Relaxed point defects in Hg2CdZnS4 (I-42m)

Each is one defect in a periodic cell, named by the atoms that it adds and removes. Nearby atoms may have rearranged, and its site needn't be the most stable one. Unless it was free, the lattice is the bulk crystal's, which may come from another functional.

One interstitial C atom (CCd6Hg12S24Zn6, charge +2), loosely relaxed in r2SCAN:
49
Lattice="2.891 -8.6731 -5.7564 2.891 8.6731 -5.7564 8.6731 -2.891 5.7564" pbc="T T T"
Hg 5.74 -2.981 -8.566
S 7.729 1.989 -7.564
S 7.135 -4.465 -7.083
S 4.41 -1.376 -7.103
S 10.114 -1.354 -7.079
S 4.443 4.363 -7.092
C 6.837 1.06 -6.75
Zn 5.758 -5.81 -5.789
Cd 8.616 -2.938 -5.725
Cd 2.88 2.87 -5.721
Zn 5.674 -0.111 -5.646
S 12.793 -1.451 -4.49
S 4.341 7.024 -4.471
S 7.169 -7.119 -4.433
S 4.44 -4.409 -4.427
S 10.197 -4.43 -4.415
S 7.106 -1.407 -4.374
S 4.395 1.339 -4.374
S 10.239 1.32 -4.362
S 7.108 4.436 -4.355
Hg 6.147 -9.108 -3.352
Hg 2.421 -5.433 -3.357
Hg 8.751 -5.819 -2.862
Hg 2.838 -0.016 -2.86
Hg 8.619 -0.016 -2.88
Hg 5.715 -2.881 -2.795
Hg 11.473 -2.941 -2.809
Hg 5.774 2.829 -2.843
Hg 11.572 2.927 -2.786
Hg 8.69 5.806 -2.791
S 7.405 -4.188 -1.373
S 10.044 -7.349 -1.331
S 4.223 -1.509 -1.299
S 10.034 -1.495 -1.335
S 1.509 1.532 -1.337
S 7.346 1.543 -1.336
S 10.011 4.239 -1.307
Zn 8.623 -8.66 -0.067
Cd 11.535 -5.759 -0.019
Zn 2.91 -2.939 -0.039
Zn 8.726 -2.83 0.02
Cd 5.843 0.004 -0.032
Zn 8.668 2.88 0.036
Cd 6.239 -5.337 0.5
S 10.03 1.528 1.347
S 10.006 -4.267 1.359
S 7.294 -1.558 1.36
Hg 8.677 -0.012 2.843
Cd 8.679 -2.889 5.732

One interstitial C atom (CCd6Hg12S24Zn6, charge +4), relaxed in r2SCAN:
49
Lattice="2.891 -8.6731 -5.7564 2.891 8.6731 -5.7564 8.6731 -2.891 5.7564" pbc="T T T"
Cd 5.804 0.004 -11.46
Hg 6.122 -2.61 -8.177
S 10.123 -1.215 -7.088
S 7.092 1.431 -7.098
S 4.374 4.429 -7.061
S 7.25 -4.481 -6.991
S 4.387 -1.311 -7.039
Zn 5.793 0.084 -5.764
Zn 5.762 -5.791 -5.704
Cd 8.7 -2.785 -5.676
Zn 11.516 0.064 -5.719
Zn 5.726 5.776 -5.743
S 4.384 -4.405 -4.484
S 12.975 -1.256 -4.491
S 7.117 -7.12 -4.377
S 10.255 -4.374 -4.448
S 7.045 -1.338 -4.411
S 4.391 1.35 -4.408
S 10.151 1.389 -4.392
S 7.199 4.48 -4.445
S 4.371 7.083 -4.373
Hg 5.445 3.21 -3.215
Hg 11.824 -2.935 -3.065
Hg 8.857 -0.289 -3.094
Hg 8.633 -5.644 -3.016
Hg 2.892 -0.141 -3.036
Hg 5.643 -8.568 -2.912
Hg 2.892 -5.694 -2.882
Hg 5.796 -2.99 -2.933
Hg 11.599 2.805 -2.911
Hg 8.286 5.617 -2.524
Hg 11.54 -8.716 -1.987
S 4.134 -1.679 -1.454
S 10.148 -1.66 -1.503
S 7.304 -4.23 -1.354
S 10.116 4.33 -1.433
S 9.872 -7.17 -1.335
S 1.709 1.387 -1.311
S 7.536 1.212 -0.854
Zn 8.785 -2.925 -0.201
Cd 11.609 -0.149 -0.182
Cd 5.798 -5.788 -0.043
Cd 11.497 -5.729 0.036
Cd 5.357 -0.142 -0.023
Zn 8.819 3.158 -0.018
C 8.281 0.441 0.476
S 7.641 -1.016 1.121
S 9.648 1.22 1.174
S 9.904 -4.224 1.315

One interstitial C atom (CCd6Hg12S24Zn6), loosely relaxed in r2SCAN:
49
Lattice="2.891 -8.6731 -5.7564 2.891 8.6731 -5.7564 8.6731 -2.891 5.7564" pbc="T T T"
Hg 7.708 -0.395 -8.658
Hg 5.653 -3.074 -8.557
S 4.501 4.343 -7.162
S 4.517 -1.315 -7.09
S 10.044 -1.226 -7.098
C 7.185 0.916 -7.096
S 7.167 -4.442 -7.036
Zn 11.499 -0.009 -5.794
Zn 5.846 -5.853 -5.716
Cd 8.77 -2.914 -5.719
Zn 5.993 0.071 -5.746
Cd 2.972 2.865 -5.746
S 4.253 6.796 -4.709
S 4.481 -4.32 -4.53
S 12.866 -1.458 -4.493
S 10.182 -4.525 -4.351
S 7.184 -1.41 -4.381
S 4.513 1.334 -4.425
S 6.947 -7.323 -4.331
S 10.254 1.351 -4.327
S 7.112 4.527 -4.225
Hg 2.628 -5.499 -3.363
Hg 8.495 -5.987 -2.932
Hg 2.952 -0.002 -2.882
Hg 11.531 -2.998 -2.843
Hg 5.857 -2.948 -2.825
Hg 8.637 -0.013 -2.847
Hg 5.769 2.845 -2.813
Hg 11.583 2.935 -2.77
S 4.866 -6.256 -1.647
S 4.31 -1.556 -1.357
S 1.565 1.53 -1.357
S 9.939 4.258 -1.383
S 10.025 -7.304 -1.307
S 7.479 -4.202 -1.317
S 10.101 -1.507 -1.339
S 7.302 1.495 -1.289
Cd 11.561 -5.678 -0.074
Zn 3.042 -3.007 -0.097
Zn 8.765 -2.823 0.029
Zn 8.666 2.878 0.014
Cd 5.719 0.027 0.09
Cd 6.079 -5.393 0.463
S 7.32 -1.538 1.348
S 10.009 1.45 1.306
S 10.049 -4.24 1.382
Hg 8.632 -0.011 2.917
Hg 5.72 -2.629 3.01
Cd 8.68 -2.93 5.644

One interstitial C atom (CCd6Hg12S24Zn6, charge -2), relaxed in r2SCAN:
49
Lattice="2.891 -8.6731 -5.7564 2.891 8.6731 -5.7564 8.6731 -2.891 5.7564" pbc="T T T"
Hg 5.553 -3.015 -8.554
S 4.404 4.201 -7.438
S 7.282 1.101 -7.3
S 7.303 -4.205 -7.158
S 4.434 -1.231 -7.151
S 9.959 -0.632 -6.751
Zn 5.691 5.509 -6.091
Zn 5.948 -5.533 -5.804
Cd 2.951 -2.776 -5.775
Zn 5.818 0.161 -5.805
Cd 8.729 -2.592 -5.677
S 3.867 6.703 -4.968
S 7.154 4.341 -4.708
S 10.251 -4.308 -4.512
S 13.041 -1.263 -4.537
S 4.5 -4.244 -4.438
S 4.461 1.484 -4.43
S 6.891 -6.927 -4.302
S 7.051 -1.221 -4.322
S 10.197 1.487 -4.313
Hg 5.675 7.131 -3.524
Hg 8.649 -5.734 -3.051
Hg 3.268 -5.945 -2.959
Hg 11.65 -2.767 -3.032
Hg 6.097 2.978 -2.913
Hg 3.148 0.103 -2.764
Hg 8.559 0.22 -2.761
Hg 5.809 -2.779 -2.713
C 7.498 -9.935 -2.607
Hg 8.611 5.656 -2.386
S 10.076 -1.478 -1.483
S 10.114 -7.165 -1.399
S 1.669 1.705 -1.365
S 10.102 4.098 -1.357
S 7.402 -4.235 -1.344
S 7.107 1.496 -1.166
S 4.234 -1.498 -1.148
Cd 5.791 -5.936 -0.216
Zn 8.805 -2.838 -0.101
Cd 11.562 0.038 -0.063
Zn 8.615 2.833 -0.038
Zn 8.826 -8.402 0.096
Cd 5.367 -0.314 1.078
S 10.203 -4.082 1.34
S 7.449 -1.714 1.329
S 9.93 1.449 1.317
Hg 8.836 -5.65 2.722
Hg 8.55 -0.128 2.861
Cd 8.715 -2.733 5.55

One interstitial C atom (CCd6Hg12S24Zn6, charge -1, atomic moments summing to 0.6 μB), loosely relaxed in r2SCAN:
49
Lattice="2.891 -8.6731 -5.7564 2.891 8.6731 -5.7564 8.6731 -2.891 5.7564" pbc="T T T"
Hg 8.745 -0.865 -9.228
Hg 5.702 -2.863 -8.666
C 10.267 -1.226 -7.889
S 4.52 4.28 -7.272
S 7.202 -4.318 -7.195
S 7.386 1.144 -7.165
S 4.451 -1.297 -7.118
S 9.848 -0.863 -6.277
Zn 5.841 -5.67 -5.858
Zn 5.764 5.646 -5.902
Cd 2.921 -2.86 -5.805
Zn 5.867 0.072 -5.802
Cd 8.658 2.858 -5.8
Cd 8.571 -2.958 -5.546
S 4.088 6.988 -4.853
S 7.041 -7.135 -4.549
S 4.441 -4.401 -4.469
S 4.476 1.431 -4.485
S 7.225 4.516 -4.518
S 10.195 -4.514 -4.387
S 13.01 -1.303 -4.356
S 7.025 -1.332 -4.303
S 10.258 1.599 -4.239
Hg 11.563 -2.909 -2.981
Hg 5.906 3.02 -3.019
Hg 8.513 -5.992 -2.909
Hg 2.974 0.079 -2.944
Hg 8.684 0.064 -2.945
Hg 3.241 -6.001 -2.831
Hg 5.718 -2.923 -2.798
Hg 8.732 5.901 -2.487
S 1.572 1.656 -1.467
S 7.349 -4.28 -1.385
S 4.19 -1.498 -1.353
S 10.058 -1.518 -1.44
S 7.298 1.588 -1.402
S 10.084 4.214 -1.379
S 10.051 -7.324 -1.337
Cd 11.495 -11.338 -0.197
Zn 8.694 -2.857 -0.097
Cd 11.582 0.023 -0.097
Cd 5.783 0.049 -0.033
Zn 8.668 2.893 -0.043
Zn 8.812 -8.446 0.288
S 7.293 -1.57 1.207
S 10.099 -4.161 1.265
S 10.024 1.518 1.268
Hg 8.571 -0.044 2.72
Hg 8.908 -5.658 2.922

One interstitial C atom (CCd6Hg12S24Zn6, charge +3, atomic moments summing to 0.6 μB), loosely relaxed in r2SCAN:
49
Lattice="2.891 -8.6731 -5.7564 2.891 8.6731 -5.7564 8.6731 -2.891 5.7564" pbc="T T T"
Cd 5.8 -0.005 -11.475
Hg 6.105 -2.623 -8.203
S 4.383 -1.309 -7.07
S 10.137 -1.226 -7.101
S 7.092 1.421 -7.095
S 4.393 4.42 -7.069
S 7.259 -4.481 -7.009
Zn 5.79 0.052 -5.766
Zn 5.746 5.774 -5.762
Zn 5.762 -5.787 -5.718
Cd 8.718 -2.787 -5.666
Zn 11.532 0.056 -5.724
S 4.397 -4.399 -4.485
S 10.258 -4.383 -4.451
S 12.978 -1.277 -4.492
S 7.111 -7.105 -4.375
S 7.078 -1.333 -4.419
S 4.386 1.337 -4.429
S 10.153 1.361 -4.402
S 7.209 4.47 -4.445
S 4.383 7.079 -4.388
Hg 5.457 3.172 -3.224
Hg 8.647 -5.646 -2.996
Hg 11.724 -2.871 -3.025
Hg 2.886 -0.144 -3.027
Hg 5.651 -8.569 -2.916
Hg 2.893 -5.7 -2.894
Hg 5.823 -2.97 -2.935
Hg 8.71 -0.106 -2.942
Hg 8.323 5.603 -2.521
Hg 11.528 -8.737 -2.121
S 10.113 -1.627 -1.486
S 4.163 -1.656 -1.443
S 10.119 4.284 -1.42
S 9.892 -7.184 -1.336
S 7.322 -4.219 -1.347
S 1.699 1.393 -1.314
S 7.555 1.186 -0.893
Cd 5.823 -5.794 -0.055
Zn 8.722 -2.839 -0.124
Cd 11.549 -0.088 -0.129
Cd 11.51 -5.733 0.016
Cd 5.402 -0.121 0.003
Zn 8.809 3.099 -0.001
C 8.276 0.42 0.492
S 7.622 -1.066 1.128
S 9.673 1.198 1.193
S 9.92 -4.23 1.296
Hg 8.728 -5.885 2.811

One interstitial C atom (CCd16Hg32S64Zn16, charge +1, atomic moments summing to 0.6 μB), relaxed in r2SCAN:
129
Lattice="0 -11.5641 -11.5127 -11.5641 0 -11.5127 11.5641 0 -11.5127" pbc="T T T"
S 1.673 -9.161 -30.361
C 1.374 -10.7 -30.123
Cd -2.846 -8.703 -28.781
S -1.26 -10.251 -27.522
S 4.448 -10.212 -27.383
S 1.348 -7.057 -27.339
Hg -2.855 -11.513 -25.927
Hg -5.773 -8.673 -25.901
Hg -0.025 -8.726 -25.889
Hg -2.897 -5.789 -25.894
S -4.26 -10.054 -24.362
S 7.325 -10.049 -24.379
S -1.552 -7.348 -24.375
S 4.254 -7.277 -24.36
S 1.544 -10.015 -24.347
S 1.485 -4.216 -24.346
Cd 0.011 -11.556 -22.996
Cd 5.781 -11.562 -23.009
Cd -5.838 -11.533 -22.995
Zn -8.672 -8.742 -23.002
Zn -2.912 -8.695 -23.014
Zn 2.912 -8.649 -23.011
Cd -5.783 -5.814 -23.011
Cd -0.009 -5.822 -23.036
Zn -2.901 -2.913 -23.03
S 9.965 -10.077 -21.729
S -1.537 -10.029 -21.673
S 4.256 -10.017 -21.68
S -4.304 -7.392 -21.668
S 1.543 -7.31 -21.677
S 7.343 -7.292 -21.685
S -1.588 -4.321 -21.712
S 4.26 -4.227 -21.677
S 1.451 -1.623 -21.737
S -7.472 -10.16 -21.603
Hg -5.898 -8.817 -20.193
Hg 5.789 -8.639 -20.156
Hg -0.08 -3.037 -20.15
Hg -2.883 -11.55 -20.119
Hg 2.887 -11.543 -20.129
Hg 0 -8.663 -20.135
Hg -2.953 -5.867 -20.146
Hg 2.912 -5.776 -20.143
Hg -2.943 -0.063 -20.082
Hg 2.722 -0.363 -20.008
S -7.034 -7.053 -18.651
S -4.433 -10.19 -18.604
S 1.352 -10.201 -18.601
S 7.142 -10.185 -18.612
S -1.355 -7.133 -18.604
S 4.431 -7.143 -18.604
S 10.173 -7.073 -18.611
S -4.369 -4.366 -18.635
S 1.377 -4.43 -18.596
S 7.106 -4.389 -18.573
S -1.324 -1.385 -18.638
S 4.469 -1.402 -18.548
Zn -0.003 -11.556 -17.267
Zn 5.781 -11.551 -17.277
Zn -5.759 -11.531 -17.254
Cd -2.897 -8.653 -17.257
Cd 2.894 -8.674 -17.257
Zn -11.529 -5.759 -17.263
Zn 0.007 -5.789 -17.263
Zn 5.798 -5.819 -17.255
Zn -5.706 -5.682 -17.293
Zn 0.109 -0.091 -17.335
Cd 2.941 -2.963 -17.208
Cd -8.663 -2.868 -17.247
Cd -2.858 -2.861 -17.245
Cd 8.676 -2.885 -17.225
Cd -8.257 -8.224 -16.806
S -1.366 -10.205 -15.936
S 4.43 -10.209 -15.929
S 7.171 -7.172 -15.939
S -4.427 -7.105 -15.937
S 1.357 -7.143 -15.925
S 4.456 -4.495 -15.886
S -7.102 -4.385 -15.932
S -1.345 -4.425 -15.929
S 10.201 -4.444 -15.935
S 1.394 -1.405 -15.921
S 7.121 -1.362 -15.924
S -4.403 -1.318 -15.938
Hg -0.022 -8.662 -14.395
Hg -2.896 -5.756 -14.386
Hg -0.038 -2.883 -14.374
Hg 5.779 -2.909 -14.38
Hg -5.746 -2.827 -14.381
Hg -8.662 -0.001 -14.392
Hg 2.844 -0.019 -14.351
Hg -5.726 -8.625 -14.331
Hg 2.899 -5.849 -14.346
Hg -8.628 -5.635 -14.316
S 1.52 -10.032 -12.87
S -1.535 -7.294 -12.856
S 7.307 -4.274 -12.853
S -4.243 -4.219 -12.853
S 1.575 -4.209 -12.891
S -7.322 -1.531 -12.852
S -1.53 -1.498 -12.855
S 4.266 -1.529 -12.854
S 10.014 -1.549 -12.859
S 4.251 -7.371 -12.818
Zn -2.924 -8.661 -11.557
Cd -0.002 -5.685 -11.59
Cd -5.762 -5.755 -11.498
Zn -8.659 -2.907 -11.526
Zn -2.896 -2.85 -11.521
Zn 2.916 -2.876 -11.502
S 1.551 -7.232 -10.248
S 4.249 -4.262 -10.179
S -1.536 -4.212 -10.185
S -4.245 -1.492 -10.186
S 1.548 -1.536 -10.165
S 7.324 -1.543 -10.185
Hg -0.444 -8.224 -9.081
Hg -5.744 -2.853 -8.664
Hg -2.966 -5.652 -8.635
Hg 2.875 -5.744 -8.591
Hg -0.013 -2.851 -8.629
Hg 5.761 -2.891 -8.642
S 1.351 -4.391 -7.086
S -1.37 -1.357 -7.078
S 4.43 -1.349 -7.1
S 1.349 -1.347 -4.416
Hg -0.028 -2.88 -2.905
Hg -2.881 -0.02 -2.898
Cd -0.003 -0.006 -0.038
